Computed properties of ScIn2AuO6 (P-1)

ScIn2AuO6 was modelled from Sc3AuO6 (P-1; itself a constructed crystal) by replacing 66.7% of the Sc by In in an ordered pattern.

Our DFT code relaxed the cell in r2SCAN, with our DFT code's soft PAW datasets, plane waves to 500 eV, Gaussian smearing of 0.02 eV. That geometry also served for the hybrid HSE06 (VASP). A copy was also relaxed with PBEsol (our DFT code).

Computing times, on virtual CPUs of a shared AMD EPYC server
Method | k-points | One run
r2SCAN (our DFT code) | 8×5×4 | 84 s on 1 CPU
PBEsol (our DFT code) | 8×5×4 | 56 s on 1 CPU
r2SCAN+D3(BJ) (our DFT code) | 8×5×4 | 46 s on 1 CPU
DD-RSH-CAM (VASP) | 4×3×2 | not given
HSE06 (VASP) | 4×3×2 | not given
One run is the wall time to compute the 10-atom cell from scratch, at fixed geometry with those k-points, plus any analysis of its bands, orbitals and charges, which differs between methods. One run of DD-RSH-CAM (VASP) leaves out the run for its permittivity.

{"space_group": "P-1 (No. 2)", "abc_angstrom": [3.306, 5.368, 6.961], "angles": [88.79, 78.67, 89.56], "sites": [["O", "2i", 0.1132, 0.1915, 0.2271], ["O", "2i", 0.1801, 0.6714, 0.093], ["O", "2i", 0.4718, 0.2476, 0.5439], ["Sc", "1b", 0, 0, 0.5], ["In", "2i", 0.6164, 0.4727, 0.2388], ["Au", "1a", 0, 0, 0]]}

Property | r2SCAN | HSE06 | PBEsol
Band gap (eV) | 2.07 | 3.21 | 1.74
Formation energy (eV/atom) | −1.886 | n/a | −1.720
Volume per atom (Å³) | 12.11 | n/a | 12.06
Mean static permittivity | 18.6 | n/a | 19.8
Bulk modulus (GPa) | n/a | n/a | 167
Harmonic-mean electron mass (m_e) | 1.056 | n/a | 1.063

In r2SCAN the gap is indirect; the valence edge is mainly O p; the conduction edge is mainly Au d and O p. The hybrid DD-RSH-CAM in the program VASP disagrees on the band gap, giving 4.27 eV.

At 0 K, r2SCAN finds no imaginary vibration at the zone centre. Its r2SCAN energy of mixing from Sc3AuO6 and In3AuO6 in the P-1 structure is +25 meV/atom.